Relaxed structures: F-43m InP(110) on P41212 SiO2(100)

4 cells of InP(110) on 3 of SiO2(100), with [1-10] along [011]; the film is strained by +3.1% and +0.9% in the plane and −1.3% along its normal. The learned potential PET-MAD placed the film on the substrate, for up to three pairs of terminations. DFT then relaxed up to 6 Å on each side of the interface, with the rest of the substrate held and the rest of the film rigid, and the same atoms of each slab alone.

The interface (44 In, 96 O, 44 P and 48 Si atoms), relaxed in r2SCAN+rVV10:
232
Lattice="4.9536 6.8552 0 -9.9073 6.8552 0 0 0 56" pbc="T T F"
O -3.817 3.572 7.542
O 1.137 3.572 7.542
O -3.817 10.427 7.542
O -4.325 6.293 8.021
O 0.629 6.293 8.021
O -4.325 13.148 8.021
O -6.868 5.474 8.101
O -1.915 5.474 8.101
O 3.039 5.474 8.101
Si -3.462 4.84 8.304
Si 1.492 4.84 8.304
Si -5.82 6.593 8.346
Si -0.867 6.593 8.346
Si 4.087 6.593 8.346
Si -3.462 11.696 8.304
O -1.288 1.179 8.812
O -6.242 8.034 8.812
O -1.288 8.034 8.812
O -3.611 4.765 9.961
O 1.343 4.765 9.961
O -3.611 11.62 9.961
Si -1.517 1.758 10.337
Si -6.471 8.613 10.337
Si -1.517 8.613 10.337
O -3.048 2.177 10.534
O -8.001 9.032 10.534
O -3.048 9.032 10.534
O -0.561 3.012 10.621
O -5.515 9.867 10.621
O -0.561 9.867 10.621
Si -3.976 3.47 10.843
Si 0.978 3.47 10.843
Si -3.976 10.325 10.843
O -6.112 7.317 11.246
O -1.158 7.317 11.246
O 3.796 7.317 11.246
O -3.779 3.877 12.393
O 1.174 3.877 12.393
O -3.779 10.733 12.393
Si -5.918 6.855 12.789
Si -0.964 6.855 12.789
Si 3.989 6.855 12.789
O -4.385 6.405 12.999
O 0.569 6.405 12.999
O -4.385 13.261 12.999
O -6.862 5.591 13.127
O -1.908 5.591 13.127
O 3.046 5.591 13.127
Si -3.441 5.141 13.337
Si 1.512 5.141 13.337
Si -3.441 11.997 13.337
O -1.303 1.264 13.732
O -6.256 8.119 13.732
O -1.303 8.119 13.732
O -3.651 4.691 14.87
O 1.302 4.691 14.87
O -3.651 11.547 14.87
Si -1.512 1.714 15.265
Si -6.466 8.569 15.265
Si -1.513 8.569 15.265
O -3.046 2.164 15.475
O -7.999 9.019 15.475
O -3.046 9.019 15.475
O -0.569 2.978 15.603
O -5.523 9.833 15.603
O -0.569 9.833 15.603
Si -3.989 3.428 15.814
Si 0.964 3.428 15.814
Si -3.989 10.283 15.814
O -6.128 7.305 16.209
O -1.174 7.305 16.209
O 3.779 7.305 16.209
O -3.779 3.877 17.347
O 1.174 3.877 17.347
O -3.779 10.733 17.347
Si -5.918 6.855 17.742
Si -0.964 6.855 17.742
Si 3.989 6.855 17.742
O -4.385 6.405 17.952
O 0.569 6.405 17.952
O -4.385 13.261 17.952
O -6.862 5.591 18.08
O -1.908 5.591 18.08
O 3.046 5.591 18.08
Si -3.441 5.141 18.29
Si 1.512 5.141 18.29
Si -3.441 11.997 18.29
O -1.303 1.264 18.686
O -6.256 8.119 18.686
O -1.303 8.119 18.686
O -3.651 4.691 19.824
O 1.302 4.691 19.824
O -3.651 11.547 19.824
Si -1.512 1.714 20.219
Si -6.466 8.569 20.219
Si -1.513 8.569 20.219
O -3.046 2.164 20.429
O -7.999 9.019 20.429
O -3.046 9.019 20.429
O -0.569 2.978 20.557
O -5.523 9.833 20.557
O -0.569 9.833 20.557
Si -3.989 3.428 20.767
Si 0.964 3.428 20.767
Si -3.989 10.283 20.767
O 3.778 7.247 21.107
O -1.214 7.292 21.13
O -6.187 7.351 21.234
O 1.12 3.774 22.335
O -3.737 3.978 22.273
O -3.646 10.701 22.287
O 0.701 6.371 22.556
Si 3.999 6.635 22.581
Si -0.829 6.88 22.633
O -4.336 6.542 22.829
Si -5.893 6.973 22.778
O -4.359 13.141 22.829
O 3.083 5.34 22.916
O -1.841 5.693 23.072
Si 1.494 5.111 23.151
Si -3.402 5.275 23.19
O -6.811 5.693 23.181
Si -3.357 11.954 23.261
O 3.586 7.761 23.621
O -0.859 8.163 23.6
O -6.15 8.27 23.735
O -3.707 4.908 24.733
O 0.993 4.964 24.695
O -3.657 11.412 24.764
O -2.988 2.369 24.866
Si -1.565 1.649 24.994
O -0.351 2.688 25.136
O -2.758 8.883 25.128
Si -1.167 8.506 25.159
Si -6.494 8.663 25.283
O -7.625 9.817 25.452
Si -3.82 3.562 25.613
Si 0.843 3.643 25.635
O -0.405 9.893 25.598
Si -3.622 10.097 25.702
O -5.167 9.515 25.906
O -7.045 7.389 26.035
O -0.845 7.295 26.123
O 3.357 7.453 26.27
P 0.094 4.177 27.711
P 2.627 7.756 27.732
In -2.492 3.559 27.805
In -7.022 6.4 27.839
In 0.229 6.727 27.754
P -4.557 6.992 27.786
P -2.864 10.771 27.755
In -4.946 9.371 28.369
In 3.885 6.557 29.656
P -8.556 7.404 29.689
In -1.226 9.895 29.681
In 1.231 3.106 29.778
P -1.146 7.359 29.828
P -6.281 10.846 29.865
P -3.734 3.922 29.961
In -3.584 6.461 29.993
In -7.373 6.558 31.826
P 2.581 7.316 31.788
P -2.428 10.831 31.791
In -2.405 3.013 31.911
P -0.001 3.954 31.853
In 0.117 6.536 31.873
P -4.933 7.436 31.921
In -4.874 10.002 31.887
In 1.305 3.103 33.911
P -3.679 3.961 33.91
In -3.648 6.531 33.911
In 3.782 6.531 33.911
P -8.633 7.389 33.91
P -1.203 7.389 33.91
In -1.171 9.958 33.911
P -6.156 10.817 33.91
In -2.41 3.103 35.964
P 0.036 3.961 35.964
In -7.364 6.531 35.964
In 0.067 6.531 35.964
P -4.918 7.389 35.964
P 2.513 7.389 35.964
In -4.887 9.958 35.964
P -2.441 10.817 35.964
In 1.305 3.103 38.018
P -3.679 3.961 38.017
In -3.648 6.531 38.018
In 3.782 6.531 38.018
P -8.633 7.389 38.017
P -1.203 7.389 38.017
In -1.171 9.958 38.018
P -6.156 10.817 38.017
In -2.41 3.103 40.071
P 0.036 3.961 40.07
In -7.364 6.531 40.071
In 0.067 6.531 40.071
P -4.918 7.389 40.07
P 2.513 7.389 40.07
In -4.887 9.958 40.071
P -2.441 10.817 40.07
In 1.305 3.103 42.125
P -3.679 3.961 42.124
In -3.648 6.531 42.125
In 3.782 6.531 42.125
P -8.633 7.389 42.124
P -1.203 7.389 42.124
In -1.171 9.958 42.125
P -6.156 10.817 42.124
In -2.393 3.092 44.142
In -7.347 6.519 44.142
In 0.084 6.519 44.142
In -4.87 9.947 44.142
P 0.059 3.944 44.199
P -4.895 7.371 44.199
P 2.536 7.371 44.199
P -2.418 10.799 44.199
P -3.68 3.955 46.216
P -8.633 7.382 46.216
P -1.203 7.382 46.216
P -6.156 10.81 46.216
In 1.318 3.087 46.299
In -3.636 6.514 46.299
In 3.795 6.514 46.299
In -1.159 9.942 46.299
In -2.06 2.87 47.82
In -7.014 6.298 47.82
In 0.417 6.298 47.82
In -4.537 9.726 47.82
P 0.166 3.873 48.467
P -4.787 7.3 48.467
P 2.643 7.3 48.467
P -2.31 10.728 48.467

The strained slab of F-43m InP(110) alone (44 In and 44 P atoms), relaxed in r2SCAN+rVV10:
88
Lattice="4.9536 6.8552 0 -9.9073 6.8552 0 0 0 34.56" pbc="T T F"
P 0.169 3.86 6.815
P -4.786 7.289 6.816
P 2.645 7.288 6.815
P -2.308 10.716 6.815
In -2.06 2.858 7.469
In -7.014 6.286 7.469
In 0.417 6.285 7.469
In -4.537 9.714 7.469
In 1.31 3.09 8.982
In -3.644 6.518 8.982
In 3.787 6.518 8.983
In -1.166 9.945 8.982
P -3.681 3.951 9.076
P -8.634 7.379 9.077
P -1.204 7.379 9.077
P -6.158 10.807 9.077
In -2.394 3.087 11.146
P 0.058 3.938 11.098
In -7.347 6.515 11.146
In 0.083 6.515 11.146
P -4.895 7.366 11.098
P 2.535 7.366 11.098
In -4.87 9.943 11.146
P -2.418 10.793 11.098
In 1.304 3.095 13.173
P -3.68 3.953 13.173
In -3.649 6.523 13.173
In 3.781 6.523 13.173
P -8.634 7.381 13.173
P -1.204 7.381 13.173
In -1.172 9.95 13.173
P -6.157 10.809 13.173
In -2.411 3.095 15.227
P 0.035 3.953 15.226
In -7.364 6.523 15.227
In 0.066 6.523 15.227
P -4.919 7.381 15.226
P 2.512 7.381 15.226
In -4.888 9.95 15.227
P -2.442 10.809 15.226
In 1.304 3.095 17.28
P -3.68 3.953 17.28
In -3.649 6.523 17.28
In 3.781 6.523 17.28
P -8.634 7.381 17.28
P -1.204 7.381 17.28
In -1.172 9.95 17.28
P -6.157 10.809 17.28
In -2.411 3.095 19.334
P 0.035 3.953 19.333
In -7.364 6.523 19.334
In 0.066 6.523 19.334
P -4.919 7.381 19.333
P 2.512 7.381 19.333
In -4.888 9.95 19.334
P -2.442 10.809 19.333
In 1.304 3.095 21.387
P -3.68 3.953 21.387
In -3.649 6.523 21.387
In 3.781 6.523 21.387
P -8.634 7.381 21.387
P -1.204 7.381 21.387
In -1.172 9.95 21.387
P -6.157 10.809 21.387
In -2.394 3.084 23.404
In -7.348 6.511 23.404
In 0.083 6.511 23.404
In -4.871 9.939 23.404
P 0.058 3.936 23.462
P -4.896 7.363 23.462
P 2.535 7.363 23.462
P -2.419 10.791 23.462
P -3.681 3.947 25.478
P -8.634 7.374 25.478
P -1.204 7.374 25.478
P -6.157 10.802 25.478
In 1.317 3.078 25.562
In -3.637 6.506 25.562
In 3.794 6.506 25.562
In -1.16 9.934 25.562
In -2.061 2.862 27.083
In -7.015 6.29 27.083
In 0.416 6.29 27.083
In -4.538 9.718 27.083
P 0.165 3.865 27.73
P -4.788 7.292 27.73
P 2.642 7.292 27.73
P -2.311 10.72 27.73

The interface (44 In, 96 O, 44 P and 48 Si atoms), relaxed in r2SCAN+rVV10:
232
Lattice="4.9536 6.8552 0 -9.9073 6.8552 0 0 0 56" pbc="T T F"
O -6.232 7.179 6.897
O -1.278 7.179 6.897
O 3.676 7.179 6.897
Si -5.951 7.031 8.374
Si -0.997 7.031 8.374
Si 3.956 7.031 8.374
O -9.335 6.581 8.844
O -4.381 6.581 8.844
O 0.573 6.581 8.844
O -6.78 5.717 9.157
O -1.826 5.717 9.157
O 3.128 5.717 9.157
O -1.304 1.395 9.444
Si -3.35 5.606 9.449
Si 1.604 5.606 9.449
O -6.258 8.251 9.444
O -1.305 8.251 9.444
Si -3.35 12.461 9.449
O -3.793 4.533 10.497
O 1.16 4.533 10.497
O -3.793 11.389 10.497
Si -1.573 1.703 10.982
Si -6.527 8.559 10.982
Si -1.573 8.559 10.982
O -8.092 8.934 11.217
O -3.138 8.934 11.217
O 1.815 8.934 11.217
O -0.68 2.967 11.463
O -5.633 9.822 11.463
O -0.68 9.822 11.463
Si -4.078 3.332 11.573
Si 0.876 3.332 11.573
Si -4.078 10.187 11.573
O -6.164 7.269 11.896
O -1.21 7.269 11.896
O 3.744 7.269 11.896
O -3.779 3.877 13.047
O 1.174 3.877 13.047
O -3.779 10.733 13.047
Si -5.918 6.855 13.443
Si -0.964 6.855 13.443
Si 3.989 6.855 13.443
O -4.385 6.405 13.653
O 0.569 6.405 13.653
O -4.385 13.261 13.653
O -6.862 5.591 13.781
O -1.908 5.591 13.781
O 3.046 5.591 13.781
Si -3.441 5.141 13.991
Si 1.512 5.141 13.991
Si -3.441 11.997 13.991
O -1.303 1.264 14.386
O -6.256 8.119 14.386
O -1.303 8.119 14.386
O -3.651 4.691 15.524
O 1.302 4.691 15.524
O -3.651 11.547 15.524
Si -1.512 1.714 15.919
Si -6.466 8.569 15.919
Si -1.513 8.569 15.919
O -3.046 2.164 16.13
O -7.999 9.019 16.13
O -3.046 9.019 16.13
O -0.569 2.978 16.258
O -5.523 9.833 16.258
O -0.569 9.833 16.258
Si -3.989 3.428 16.468
Si 0.964 3.428 16.468
Si -3.989 10.283 16.468
O -6.128 7.305 16.863
O -1.174 7.305 16.863
O 3.779 7.305 16.863
O -3.779 3.877 18.001
O 1.174 3.877 18.001
O -3.779 10.733 18.001
Si -5.918 6.855 18.396
Si -0.964 6.855 18.396
Si 3.989 6.855 18.396
O -4.385 6.405 18.606
O 0.569 6.405 18.606
O -4.385 13.261 18.606
O -6.862 5.591 18.734
O -1.908 5.591 18.734
O 3.046 5.591 18.734
Si -3.441 5.141 18.945
Si 1.512 5.141 18.945
Si -3.441 11.997 18.945
O -1.303 1.264 19.34
O -6.256 8.119 19.34
O -1.303 8.119 19.34
O -3.651 4.691 20.478
O 1.302 4.691 20.478
O -3.651 11.547 20.478
Si -1.512 1.714 20.873
Si -6.466 8.569 20.873
Si -1.513 8.569 20.873
O -3.046 2.164 21.083
O -7.999 9.019 21.083
O -3.046 9.019 21.083
O -0.569 2.978 21.211
O -5.523 9.833 21.211
O -0.569 9.833 21.211
Si -3.989 3.428 21.421
Si 0.964 3.428 21.421
Si -3.989 10.283 21.421
O -6.04 7.373 21.91
O -1.359 7.377 21.927
O 3.778 7.463 21.973
O 1.265 3.959 22.918
O -4.143 13.071 22.94
O -3.786 3.841 22.953
O -3.706 10.554 22.976
O 0.67 6.555 23.069
Si -0.916 6.786 23.348
Si 4.317 6.79 23.326
Si -5.841 6.737 23.395
O -6.683 5.358 23.499
O -1.786 5.441 23.596
Si 1.605 5.373 23.638
O 3.189 5.672 23.642
O -4.294 6.328 23.732
Si -3.301 11.927 23.701
Si -3.321 5.033 23.925
O -6.455 7.735 24.514
O -0.287 0.821 24.641
O -1.186 7.702 24.66
O 1.094 5.285 25.163
O -3.791 11.81 25.237
O -3.376 4.376 25.41
O -7.329 10.017 25.528
O -4.782 9.327 25.602
O -2.307 1.851 25.651
O -2.229 9.854 25.698
Si -6.288 8.766 25.759
Si -0.728 1.638 25.962
O -0.039 3.1 25.99
Si -1.312 8.579 26.013
Si 1.299 3.986 26.062
Si -3.696 10.428 26.109
Si -3.285 2.994 26.261
O 0.209 9.096 26.36
O 1.528 4.629 27.53
O -3.89 10.713 27.649
O -2.751 3.279 27.742
P 0.045 0.852 28.016
P -1.966 7.734 28.07
In -7.191 8.297 28.176
P -5.299 4.863 28.357
In -2.805 5.271 28.616
In -5.087 12.076 28.643
P 2.487 4.064 28.752
In 0.077 9.272 28.836
In -3.553 8.88 30.071
In -1.098 1.935 30.2
P -1.177 4.492 30.435
P -6.01 7.979 30.416
P 1.441 7.916 30.466
In -6.159 5.448 30.604
In 1.228 5.354 30.553
P -3.621 11.411 30.606
P -2.386 7.971 32.336
P 0.132 1.135 32.387
P -4.813 4.488 32.541
P 2.596 4.537 32.546
In -2.393 5.392 32.51
In -7.316 8.831 32.467
In 0.079 8.772 32.508
In -4.902 12.28 32.581
In -1.132 1.958 34.543
P -1.1 4.527 34.543
In -6.085 5.386 34.543
In 1.345 5.386 34.543
P -6.054 7.955 34.543
P 1.376 7.955 34.543
In -3.608 8.813 34.543
P -3.577 11.383 34.543
P 0.138 1.1 36.596
P -4.816 4.527 36.596
P 2.615 4.527 36.596
In -2.37 5.386 36.597
P -2.339 7.955 36.596
In -7.324 8.813 36.597
In 0.107 8.813 36.597
In -4.847 12.241 36.597
P -1.1 4.527 38.65
P -6.054 7.955 38.65
P 1.376 7.955 38.65
P -3.577 11.383 38.65
In -1.132 1.958 38.65
In -6.085 5.386 38.65
In 1.345 5.386 38.65
In -3.608 8.813 38.65
P 0.138 1.1 40.703
P -4.816 4.527 40.703
P 2.615 4.527 40.703
In -2.37 5.386 40.704
P -2.339 7.955 40.703
In -7.324 8.813 40.704
In 0.107 8.813 40.704
In -4.847 12.241 40.704
In -1.132 1.958 42.758
P -1.1 4.527 42.757
In -6.085 5.386 42.758
In 1.345 5.386 42.758
P -6.054 7.955 42.757
P 1.376 7.955 42.757
In -3.608 8.813 42.758
P -3.577 11.383 42.757
P 0.115 1.117 44.832
P -4.838 4.545 44.832
P 2.592 4.545 44.832
In -2.386 5.397 44.775
P -2.362 7.973 44.832
In -7.34 8.824 44.775
In 0.09 8.824 44.775
In -4.863 12.252 44.775
P -1.1 4.534 46.849
P -6.054 7.962 46.849
P 1.377 7.962 46.849
P -3.577 11.389 46.849
In -1.144 1.974 46.932
In -6.098 5.402 46.932
In 1.333 5.402 46.932
In -3.621 8.83 46.932
In -2.72 5.618 48.453
In -7.674 9.046 48.453
In -0.243 9.046 48.453
In -5.197 12.473 48.453
P 0.007 1.188 49.1
P -4.946 4.616 49.1
P 2.484 4.616 49.1
P -2.469 8.044 49.1
